Relaxed surfaces of BeCl2 (Pa-3)

Miller indices refer to the conventional cell with roughly a = 11.9 Å. A slab's termination, or an adsorbate's site, needn't be the most stable one. Unless it was free, the lattice is the bulk crystal's, which may come from another functional.

A (110) slab (48 Be and 96 Cl atoms), relaxed in r2SCAN with the first 72 atoms held:
144
Lattice="11.9099 0 0 0 16.8431 0 0 0 30.2942" pbc="T T F"
Cl 10.798 2.636 10.981
Be 3.596 16.822 11.143
Cl 9.473 8.322 11.181
Cl 6.298 7.39 11.436
Cl 1.112 10.571 11.466
Be 7.604 8.944 11.644
Cl 1.732 0.598 11.68
Be 4.335 7.92 11.665
Cl 10.318 16.344 11.779
Cl 0.343 6.815 12.01
Cl 9.339 13.176 12.012
Cl 4.223 9.784 12.444
Be 10.261 1.398 12.52
Cl 9.339 5.24 12.498
Be 10.29 7.045 12.54
Cl 4.363 15.58 12.543
Cl 3.518 6.561 12.942
Be 9.551 14.944 13.021
Cl 8.392 1.861 13.141
Be 2.359 10.321 13.062
Be 1.62 1.377 13.543
Cl 7.546 9.684 13.54
Cl 2.571 3.181 13.585
Be 1.649 7.024 13.564
Cl 7.687 15.481 13.64
Cl 11.566 1.606 14.073
Cl 2.571 12.089 14.071
Cl 1.591 8.92 14.304
Be 7.575 0.502 14.419
Cl 10.178 7.824 14.404
Be 4.306 16.321 14.439
Cl 5.612 1.032 14.648
Cl 10.798 14.693 14.617
Cl 2.437 0.099 14.902
Be 8.313 8.442 14.941
Cl 1.112 5.786 15.103
Cl 7.067 6.846 15.192
Be 2.359 4.19 15.353
Cl 8.392 12.533 15.392
Cl 11.566 11.601 15.646
Cl 4.843 14.782 15.677
Cl 4.223 4.809 15.89
Be 1.62 12.131 15.876
Be 10.261 13.155 15.855
Cl 7.546 3.712 15.99
Cl 8.526 0.544 16.223
Cl 5.612 11.026 16.221
Be 7.604 5.608 16.73
Cl 8.526 9.451 16.709
Cl 1.732 13.994 16.654
Cl 1.591 2.948 16.754
Be 7.575 11.255 16.751
Be 8.313 2.312 17.232
Cl 2.437 10.772 17.153
Be 3.596 14.531 17.273
Cl 9.473 6.072 17.352
Be 4.335 5.588 17.754
Cl 3.384 7.392 17.796
Be 4.306 11.235 17.775
Cl 10.318 13.895 17.751
Cl 10.178 2.849 17.85
Cl 6.298 5.817 18.284
Cl 3.384 16.299 18.282
Cl 4.363 13.131 18.515
Be 10.29 4.712 18.629
Cl 7.687 12.034 18.615
Be 1.649 3.689 18.65
Cl 7.067 2.061 18.828
Cl 0.343 5.242 18.859
Cl 3.518 4.31 19.113
Be 9.551 12.653 19.152
Cl 4.843 9.997 19.313
Cl 11.745 3.583 6.58
Cl 8.322 4.755 6.892
Cl 5.166 6.396 7.415
Cl 4.321 13.419 7.367
Cl 6.684 15.581 7.445
Cl 7.602 12.286 7.583
Be 9.99 3.922 7.653
Be 1.428 3.989 7.687
Cl 8.535 9.113 7.702
Cl 5.729 2.67 7.8
Cl 1.901 5.818 7.868
Cl 9.176 2.08 8.042
Be 7.587 3.378 8.227
Cl 2.467 2.46 8.336
Cl 1.622 11.541 8.282
Be 7.662 14.056 8.496
Be 3.262 12.473 8.624
Be 5.227 14.882 8.644
Be 8.35 10.673 8.729
Be 3.871 6.218 8.754
Cl 9.533 14.616 8.95
Cl 10.536 5.161 9.207
Be 4.336 2.91 9.281
Cl 3.581 15.926 9.275
Cl 10.233 11.366 9.418
Cl 3.397 7.905 9.871
Cl 4.143 4.692 10.127
Cl 6.362 14.091 10.094
Cl 7.619 3.951 10.174
Be 10.284 13.184 10.201
Be 1.495 12.103 10.301
Cl 7.125 10.512 10.427
Cl 3.461 12.649 10.539
Cl 0.353 13.724 10.519
Be 9.552 4.258 10.733
Cl 4.773 1.64 10.853
Cl 10.728 10.992 19.442
Be 3.597 8.375 19.561
Cl 6.308 15.751 19.775
Cl 9.416 16.826 19.756
Cl 1.17 2.12 19.868
Be 7.45 0.529 19.993
Cl 1.664 8.681 20.12
Be 4.329 16.291 20.093
Cl 10.098 7.94 20.167
Cl 0.407 15.385 20.2
Cl 9.351 4.728 20.424
Cl 4.278 1.267 20.876
Be 10.291 9.723 21.013
Cl 9.536 13.55 21.019
Cl 4.581 7.472 21.088
Cl 3.578 14.86 21.345
Be 9.826 6.414 21.54
Be 2.395 1.959 21.565
Be 11.182 14.593 21.65
Be 9.217 0.159 21.671
Be 1.707 15.42 21.798
Cl 7.577 1.091 22.012
Cl 8.422 10.172 21.958
Be 1.632 9.254 22.067
Cl 3.221 10.552 22.252
Cl 7.856 6.814 22.426
Cl 11.684 9.962 22.494
Cl 2.58 3.52 22.592
Be 7.383 8.643 22.607
Be 4.035 8.71 22.642
Cl 1.647 0.346 22.712
Cl 0.729 13.894 22.849
Cl 11.121 6.237 22.879
Cl 10.276 16.056 22.927
Cl 2.367 7.877 23.402
Cl 5.79 9.049 23.714

A (110) slab (48 Be and 96 Cl atoms), relaxed in r2SCAN with the first 82 atoms held:
144
Lattice="11.9099 0 0 0 16.8431 0 0 0 31.4433" pbc="T T F"
Cl 5.612 1.032 11.012
Cl 10.798 14.693 10.981
Cl 2.437 0.099 11.266
Be 8.313 8.442 11.305
Cl 1.112 5.786 11.466
Cl 7.067 6.846 11.555
Be 2.359 4.19 11.717
Cl 8.392 12.533 11.756
Cl 11.566 11.601 12.01
Cl 4.843 14.782 12.041
Be 1.62 12.131 12.239
Be 10.261 13.155 12.219
Cl 4.223 4.809 12.254
Cl 7.546 3.712 12.354
Cl 8.526 0.544 12.587
Cl 5.612 11.026 12.585
Cl 1.732 13.994 13.018
Cl 1.591 2.948 13.118
Be 7.604 5.608 13.094
Cl 8.526 9.451 13.073
Be 7.575 11.255 13.115
Cl 2.437 10.772 13.517
Be 8.313 2.312 13.596
Be 3.596 14.531 13.637
Cl 9.473 6.072 13.716
Be 4.335 5.588 14.118
Be 4.306 11.235 14.138
Cl 10.318 13.895 14.115
Cl 10.178 2.849 14.214
Cl 3.384 7.392 14.16
Cl 6.298 5.817 14.648
Cl 3.384 16.299 14.646
Cl 4.363 13.131 14.879
Be 1.649 3.689 15.014
Be 10.29 4.712 14.993
Cl 7.687 12.034 14.978
Cl 7.067 2.061 15.192
Cl 0.343 5.242 15.222
Cl 3.518 4.31 15.477
Be 9.551 12.653 15.515
Cl 4.843 9.997 15.677
Cl 10.798 11.057 15.766
Be 3.596 8.401 15.928
Cl 9.473 16.744 15.966
Cl 6.298 15.812 16.221
Cl 1.112 2.15 16.252
Be 7.604 0.522 16.43
Cl 1.732 9.02 16.465
Be 4.335 16.342 16.45
Cl 10.318 7.923 16.564
Cl 9.339 4.754 16.798
Cl 0.343 15.237 16.795
Cl 4.223 1.362 17.229
Cl 4.363 7.159 17.328
Be 10.261 9.819 17.305
Cl 9.339 13.662 17.283
Be 10.29 15.466 17.325
Cl 3.518 14.982 17.728
Be 2.359 1.899 17.848
Be 9.551 6.522 17.806
Cl 8.392 10.282 17.926
Cl 7.546 1.263 18.326
Be 1.62 9.798 18.329
Be 1.649 15.446 18.349
Cl 7.687 7.059 18.425
Cl 2.571 11.603 18.371
Cl 2.571 3.667 18.856
Cl 11.566 10.028 18.859
Cl 1.591 0.499 19.09
Be 4.306 7.899 19.225
Be 7.575 8.923 19.204
Cl 10.178 16.245 19.189
Cl 10.798 6.272 19.402
Cl 5.612 9.453 19.433
Be 8.313 0.021 19.726
Cl 2.437 8.521 19.688
Cl 1.112 14.208 19.888
Cl 7.067 15.268 19.977
Be 2.359 12.612 20.139
Cl 8.392 4.111 20.177
Cl 11.566 3.179 20.432
Cl 4.843 6.361 20.463
Cl 6.972 10.572 6.796
Cl 9.483 8.505 7.52
Cl 6.239 7.415 7.692
Cl 11.193 2.883 7.946
Be 7.645 9.226 7.915
Cl 1.619 0.752 8.007
Cl 10.281 16.469 8.15
Cl 9.44 13.275 8.283
Cl 0.293 6.873 8.373
Be 4.594 7.922 8.434
Cl 3.938 9.805 8.389
Cl 9.13 5.473 8.896
Be 10.074 7.107 8.894
Be 10.195 1.423 9.032
Cl 4.16 15.655 8.96
Be 0.695 2.257 9.209
Cl 3.474 6.521 9.184
Be 9.553 14.862 9.277
Be 2.586 16.683 9.344
Cl 8.317 1.941 9.492
Be 2.701 10.184 9.847
Cl 2.357 3.29 9.853
Be 1.556 6.953 9.865
Cl 7.396 9.635 9.941
Cl 7.671 15.517 9.991
Cl 2.6 12.045 10.393
Be 7.612 0.509 10.742
Cl 11.459 1.496 10.665
Cl 1.648 8.872 10.745
Cl 10.19 8.007 10.756
Be 4.394 16.321 10.921
Be 10.348 4.733 20.523
Be 1.657 3.702 20.701
Cl 7.603 12.182 20.698
Cl 4.235 13.047 20.687
Cl 5.505 2.715 20.778
Cl 8.555 9.009 21.051
Cl 1.716 5.537 21.452
Cl 1.441 11.419 21.502
Cl 8.312 0.921 21.59
Be 8.656 10.87 21.596
Be 7.511 14.101 21.578
Cl 2.362 2.269 21.951
Be 8.54 4.371 22.1
Be 6.65 1.954 22.235
Be 3.598 6.192 22.166
Cl 9.429 14.532 22.259
Be 4.24 2.788 22.411
Cl 10.115 5.399 22.484
Be 4.119 13.947 22.549
Cl 3.175 15.58 22.547
Be 10.549 13.132 23.01
Cl 9.893 11.249 23.054
Cl 6.247 14.181 23.071
Cl 3.485 7.779 23.16
Cl 4.326 4.585 23.294
Cl 7.574 3.459 23.436
Cl 5.238 1.328 23.497
Be 1.69 11.828 23.529
Cl 0.284 13.639 23.751
Cl 3.528 12.549 23.923
Cl 1.017 10.482 24.647

A (100) slab (24 Be and 48 Cl atoms), relaxed in r2SCAN:
72
Lattice="11.9099 0 0 0 11.9099 0 0 0 24.763" pbc="T T F"
Cl 0.899 3.421 6.853
Cl 5.056 9.376 6.853
Cl 3.267 0.274 7.421
Cl 2.688 6.229 7.421
Cl 4.174 3.422 7.74
Cl 1.781 9.377 7.74
Be 2.231 4.247 7.9
Be 3.724 10.202 7.9
Cl 9.476 1.642 8.148
Cl 8.389 7.597 8.148
Be 4.214 1.611 8.534
Be 1.741 7.566 8.534
Cl 6.268 0.949 8.584
Be 7.675 2.245 8.571
Cl 11.597 6.904 8.584
Be 10.19 8.2 8.571
Cl 7.43 4.135 8.965
Cl 10.435 10.09 8.965
Cl 0.397 1.151 9.78
Cl 5.558 7.106 9.78
Be 10.402 1.722 10.011
Cl 1.77 4.264 9.952
Be 7.463 7.677 10.011
Cl 4.184 10.219 9.952
Cl 3.621 1.603 10.502
Cl 2.334 7.558 10.502
Be 1.775 2.413 10.659
Cl 10.237 3.61 10.747
Be 4.18 8.368 10.659
Cl 7.628 9.565 10.747
Be 8.355 4.389 10.806
Be 9.51 10.344 10.806
Cl 9.367 0.42 11.241
Cl 8.497 6.375 11.241
Cl 7.183 3.399 12.107
Cl 10.682 9.354 12.107
Cl 1.228 2.556 12.656
Cl 4.727 8.51 12.656
Cl 3.412 5.535 13.522
Cl 2.542 11.49 13.522
Be 2.4 1.566 13.957
Cl 4.282 2.345 14.016
Be 3.555 7.521 13.957
Cl 1.673 8.3 14.016
Be 7.729 3.542 14.104
Be 10.135 9.497 14.104
Cl 9.576 4.352 14.261
Cl 8.289 10.307 14.261
Cl 7.725 1.691 14.811
Be 4.447 4.233 14.752
Cl 10.139 7.646 14.811
Be 1.508 10.188 14.752
Cl 6.352 4.803 14.983
Cl 11.513 10.758 14.983
Cl 1.475 1.82 15.798
Cl 4.48 7.775 15.798
Be 1.72 3.71 16.192
Be 10.169 4.344 16.229
Cl 0.313 5.006 16.179
Be 4.235 9.665 16.192
Be 7.696 10.299 16.229
Cl 5.642 10.961 16.179
Cl 3.521 4.313 16.615
Cl 2.434 10.268 16.615
Be 8.186 1.708 16.863
Be 9.678 7.663 16.863
Cl 10.129 2.533 17.023
Cl 7.736 8.488 17.023
Cl 9.222 5.681 17.342
Cl 8.643 11.636 17.342
Cl 6.854 2.534 17.91
Cl 11.011 8.489 17.91

A (210) slab (48 Be and 96 Cl atoms), relaxed in r2SCAN with the first 36 atoms held:
144
Lattice="11.9099 0 0 0 26.6313 0 0 0 24.2406" pbc="T T F"
Cl 1.732 2.813 10.652
Cl 4.223 16.129 10.652
Be 1.649 13.156 10.842
Be 4.306 26.472 10.842
Cl 8.526 6.168 11.316
Cl 9.339 19.483 11.316
Be 3.596 3.127 11.409
Be 2.359 16.442 11.409
Be 2.359 9.902 11.644
Be 3.596 23.218 11.644
Cl 10.318 2.372 11.661
Cl 7.546 15.687 11.661
Cl 7.687 0.334 11.892
Cl 1.112 11.495 11.911
Cl 10.178 13.649 11.892
Cl 4.843 24.811 11.911
Cl 4.363 1.405 12.144
Cl 7.546 9.247 12.096
Cl 1.591 14.721 12.144
Cl 10.318 22.563 12.096
Cl 4.223 10.319 12.349
Cl 7.067 12.473 12.33
Cl 1.732 23.635 12.349
Cl 10.798 25.789 12.33
Be 9.551 0.751 12.597
Cl 1.591 8.281 12.58
Be 8.313 14.066 12.597
Cl 4.363 21.596 12.58
Be 8.313 7.526 12.832
Be 9.551 20.841 12.832
Cl 3.384 4.485 12.925
Cl 2.571 17.801 12.925
Be 7.604 10.812 13.398
Be 10.261 24.128 13.398
Cl 10.178 7.84 13.588
Cl 7.687 21.155 13.588
Cl 10.343 6.485 6.678
Cl 7.522 19.801 6.678
Cl 1.487 7.785 7.072
Cl 10.731 9.801 7.132
Cl 4.468 21.101 7.072
Cl 7.134 23.117 7.132
Cl 4.498 5.765 7.247
Cl 1.457 19.081 7.247
Cl 2.578 1.85 7.55
Cl 3.377 15.166 7.55
Be 11.492 7.934 7.594
Be 6.373 21.249 7.594
Be 9.664 5.232 8.026
Be 8.201 18.548 8.026
Cl 7.753 5.243 8.327
Cl 10.112 18.558 8.327
Be 9.417 9.939 8.567
Be 8.448 23.255 8.567
Cl 8.05 8.559 8.684
Cl 9.814 21.874 8.684
Cl 10.892 3.97 8.791
Cl 6.972 17.286 8.791
Cl 8.485 1.598 8.901
Cl 9.38 14.914 8.901
Cl 11.632 0.773 8.974
Cl 6.232 14.088 8.974
Be 4.305 5.625 9.114
Be 1.684 7.755 9.102
Be 1.65 18.941 9.114
Be 4.271 21.07 9.102
Be 1.771 1.363 9.17
Be 4.184 14.678 9.17
Cl 5.684 0.001 9.287
Cl 0.271 13.316 9.287
Be 10.317 2.08 9.64
Cl 11.532 7.765 9.602
Cl 9.173 11.571 9.566
Be 7.548 15.396 9.64
Cl 6.333 21.081 9.602
Cl 8.692 24.887 9.566
Be 7.419 6.724 9.739
Cl 2.574 9.477 9.664
Be 10.446 20.04 9.739
Cl 3.38 22.792 9.664
Be 7.569 0.095 9.912
Cl 2.416 6.089 9.868
Be 10.296 13.411 9.912
Cl 3.539 19.405 9.868
Cl 4.846 3.814 9.981
Cl 1.109 17.13 9.981
Cl 3.45 12.915 10.051
Cl 2.505 26.23 10.051
Cl 5.538 7.049 10.156
Cl 0.417 20.365 10.156
Cl 6.372 3.604 14.084
Cl 11.493 16.919 14.084
Cl 9.405 11.054 14.189
Cl 8.459 24.369 14.189
Cl 7.064 6.838 14.26
Be 4.341 10.558 14.328
Cl 10.801 20.154 14.26
Be 1.614 23.873 14.328
Cl 9.494 4.563 14.373
Cl 8.371 17.879 14.373
Be 4.491 3.928 14.502
Be 1.464 17.244 14.502
Cl 9.335 1.176 14.577
Cl 0.378 2.887 14.638
Be 1.593 8.572 14.601
Cl 8.529 14.491 14.577
Cl 5.577 16.203 14.638
Be 4.362 21.888 14.601
Cl 3.218 12.397 14.675
Cl 2.737 25.713 14.675
Cl 6.225 10.652 14.953
Cl 11.639 23.967 14.953
Be 10.226 2.898 15.139
Be 7.605 5.028 15.127
Be 10.139 9.29 15.07
Be 7.639 16.214 15.139
Be 10.26 18.343 15.127
Be 7.726 22.606 15.07
Cl 3.425 9.054 15.339
Cl 0.278 9.88 15.266
Cl 2.53 22.37 15.339
Cl 5.677 23.195 15.266
Cl 1.017 6.682 15.45
Cl 4.938 19.998 15.45
Cl 3.86 2.094 15.556
Cl 2.095 15.41 15.556
Be 2.493 0.713 15.674
Be 3.462 14.029 15.674
Cl 4.157 5.41 15.914
Cl 1.798 18.726 15.914
Be 2.246 5.42 16.215
Be 3.709 18.736 16.215
Be 0.418 2.719 16.647
Be 5.537 16.034 16.647
Cl 9.332 8.802 16.691
Cl 8.533 22.118 16.691
Cl 7.412 4.888 16.993
Cl 10.453 18.203 16.993
Cl 1.179 0.851 17.109
Cl 4.776 14.167 17.109
Cl 10.423 2.867 17.168
Cl 7.442 16.183 17.168
Cl 1.567 4.167 17.562
Cl 4.388 17.483 17.562

A (111) slab (48 Be and 96 Cl atoms), relaxed in r2SCAN with the first 51 atoms held:
144
Lattice="16.8431 0 0 8.4216 14.5866 0 0 0 27.0795" pbc="T T F"
Cl 13.23 0.628 10.994
Cl 2.35 2.815 10.994
Cl 9.684 11.144 10.994
Cl 19.479 7.012 11.207
Cl 13.176 8.798 11.207
Cl 17.875 13.363 11.207
Cl 5.573 3.103 11.809
Cl 11.37 3.275 11.809
Cl 8.322 8.209 11.809
Be 13.134 6.98 12.131
Be 21.075 7.884 12.131
Be 16.321 14.309 12.131
Be 12.612 1.84 12.509
Be 3.709 2.744 12.509
Be 8.944 10.002 12.509
Cl 8.521 1.515 12.832
Cl 5.474 6.449 12.832
Cl 11.27 6.622 12.832
Cl 3.667 0.926 13.433
Cl 14.208 2.713 13.433
Cl 7.39 10.948 13.433
Cl 14.493 6.909 13.646
Cl 20.456 9.097 13.646
Cl 15.58 13.167 13.646
Cl 11.603 0.646 13.83
Cl 17.342 1.861 13.808
Cl 3.179 4.215 13.83
Cl 10.482 9.726 13.83
Cl 9.784 13.224 13.808
Cl 23.404 14.088 13.808
Be 1.899 0.517 14.38
Be 9.798 1.398 14.413
Be 15.446 1.386 14.38
Be 4.733 5.402 14.413
Be 10.733 7.787 14.413
Be 7.92 12.683 14.38
Cl 17.872 7.311 14.718
Cl 14.238 10.04 14.718
Cl 18.418 11.822 14.718
Cl 10.028 3.307 15.114
Cl 6.272 4.249 15.114
Cl 8.965 7.031 15.114
Be 14.03 8.076 15.232
Be 19.677 8.112 15.232
Be 16.822 12.985 15.232
Cl 16.245 4.632 15.646
Cl 21.553 11.753 15.646
Cl 12.732 12.789 15.646
Cl 9.02 0.231 15.87
Cl 4.111 6.66 15.87
Cl 12.134 7.696 15.87
Cl 15.67 3.457 6.669
Cl 22.857 11.842 6.669
Cl 12.002 13.874 6.669
Cl 9.848 3.578 6.999
Cl 6.596 4.27 6.999
Cl 8.821 6.739 6.999
Cl 10.339 0.171 7.218
Cl 3.4 5.547 7.218
Cl 11.526 8.869 7.218
Cl 14.188 0.333 7.816
Cl 1.616 2.133 7.816
Be 8.066 3.217 7.785
Be 10.024 5.376 7.785
Be 7.175 5.993 7.785
Cl 9.461 12.121 7.816
Be 18.727 6.163 8.101
Be 12.816 9.873 8.101
Be 18.985 13.137 8.101
Be 16.753 3.219 8.191
Be 22.523 12.899 8.191
Be 11.254 13.056 8.191
Cl 18.461 8.152 8.284
Cl 14.672 9.109 8.284
Cl 17.396 11.912 8.284
Cl 4.731 1.982 8.771
Cl 12.761 3.106 8.771
Cl 7.772 9.498 8.771
Cl 17.345 5.138 8.996
Cl 12.62 11.583 8.996
Cl 20.564 12.452 8.996
Be 2.74 1.607 9.371
Be 14.081 1.57 9.371
Be 8.443 11.41 9.371
Cl 7.965 2.457 9.512
Cl 10.733 5.669 9.512
Cl 6.567 6.461 9.512
Cl 15.833 2.39 9.902
Cl 23.699 12.517 9.902
Cl 10.997 14.266 9.902
Be 5.97 1.842 10.28
Be 12.263 4.249 10.28
Be 18.231 8.366 10.287
Be 7.032 8.495 10.28
Be 14.973 9.202 10.287
Be 17.325 11.605 10.287
Cl 13.723 5.499 10.848
Cl 22.062 9.135 10.848
Cl 14.744 14.539 10.848
Cl 16.355 7.87 10.89
Cl 18.693 10.229 10.89
Cl 15.481 11.074 10.89
Be 16.857 6.474 16.282
Be 14.021 11.337 16.282
Be 19.651 11.362 16.282
Cl 2.107 0.606 16.405
Cl 15.265 1.522 16.405
Cl 7.893 12.459 16.405
Cl 15.25 7.624 16.794
Cl 19.458 9.394 16.794
Cl 15.821 12.154 16.794
Be 15.471 3.431 17.087
Be 9.788 3.469 17.135
Be 6.532 4.375 17.135
Be 8.944 6.742 17.135
Be 22.979 11.683 17.087
Be 12.078 14.059 17.087
Cl 5.21 0.756 17.538
Cl 13.583 4.134 17.538
Cl 6.472 9.696 17.538
Cl 7.895 3.006 17.715
Cl 10.292 5.334 17.715
Cl 7.078 6.246 17.715
Cl 18.004 6.311 17.943
Cl 13.307 10.426 17.943
Cl 19.219 12.436 17.943
Cl 10.944 2.138 18.157
Cl 4.801 4.04 18.157
Cl 9.52 8.409 18.157
Be 4.312 2.166 18.602
Be 12.811 2.651 18.602
Be 8.142 9.769 18.602
Cl 16.667 3.385 18.71
Cl 22.422 12.742 18.71
Cl 11.441 13.047 18.71
Be 16.834 5.294 19.22
Be 13.011 11.947 19.22
Be 20.685 11.932 19.22
Cl 13.693 1.687 19.888
Cl 3.036 1.884 19.888
Cl 8.536 11.015 19.888
Cl 15.991 6.08 20.636
Cl 20.425 10.809 20.636
Cl 14.113 12.284 20.636
